Relaxed structures: Immm Na2PtO2(001) on F-43m SiC(110)

1 cell of Na2PtO2(001) on 1 of SiC(110), with [100] along [1-10]; the film is strained by −1.9% and −4.2% in the plane and +2.4% along its normal. The learned potential PET-MAD placed the film on the substrate, for up to three pairs of terminations. DFT then relaxed up to 6 Å on each side of the interface, with the rest of the substrate held and the rest of the film rigid, and the same atoms of each slab alone.

The interface (12 C, 8 Na, 8 O, 4 Pt and 12 Si atoms), relaxed in r2SCAN+rVV10:
44
Lattice="3.0762 0 0 0 4.3503 0 0 0 50.4" pbc="T T F"
C 3.074 1.129 7.253
Si 1.534 1.952 7.491
Si 3.075 0.003 8.722
C 1.536 3.291 8.76
C 3.075 1.085 10.304
Si 1.537 2.173 10.331
Si 3.075 0.003 11.845
C 1.536 3.267 11.849
C 0 1.088 13.384
Si 1.538 2.175 13.384
Si 0 0 14.922
C 1.538 3.263 14.922
C 0 1.088 16.46
Si 1.538 2.175 16.46
Si 0 0 17.998
C 1.538 3.263 17.998
C 0.001 1.091 19.54
Si 1.539 2.179 19.538
C 1.539 3.261 21.067
Si 0.001 4.348 21.077
C 0.001 1.112 22.636
Si 1.539 2.187 22.632
Si 0.002 4.244 24.044
C 1.54 3.277 24.106
O 0.003 0.402 25.818
Na 0.002 2.501 25.877
Pt 1.541 0.371 27.155
O 0.003 0.352 28.507
Na 0.011 2.529 28.931
Na 1.543 0.358 30.28
O 1.549 2.534 30.652
Pt 0.011 2.534 31.995
O 1.549 2.534 33.341
Na 1.549 0.359 33.694
Na 0.011 2.534 35.085
O 0.011 0.359 35.438
Pt 1.549 0.359 36.784
O 0.011 0.358 38.13
Na 0.018 2.533 38.506
Na 1.546 0.36 39.872
O 1.556 2.535 40.272
Pt 0.017 2.533 41.625
O 1.555 2.54 42.952
Na 1.546 0.366 43.173

The strained slab of Immm Na2PtO2(001) alone (8 Na, 8 O and 4 Pt atoms), relaxed in r2SCAN+rVV10:
20
Lattice="3.0762 0 0 0 4.3503 0 0 0 30.72" pbc="T T F"
Na 3.068 2.547 6.605
O 0.013 0.372 6.798
Pt 1.551 0.375 8.133
O 0.013 0.378 9.486
Na 0.02 2.553 9.882
Na 1.552 0.377 11.247
O 1.557 2.552 11.622
Pt 0.019 2.55 12.963
O 1.557 2.549 14.308
Na 1.557 0.374 14.661
Na 0.019 2.55 16.053
O 0.018 0.374 16.405
Pt 1.557 0.375 17.752
O 0.018 0.374 19.098
Na 0.026 2.549 19.474
Na 1.554 0.376 20.839
O 1.564 2.551 21.24
Pt 0.024 2.549 22.593
O 1.563 2.556 23.92
Na 1.554 0.382 24.141
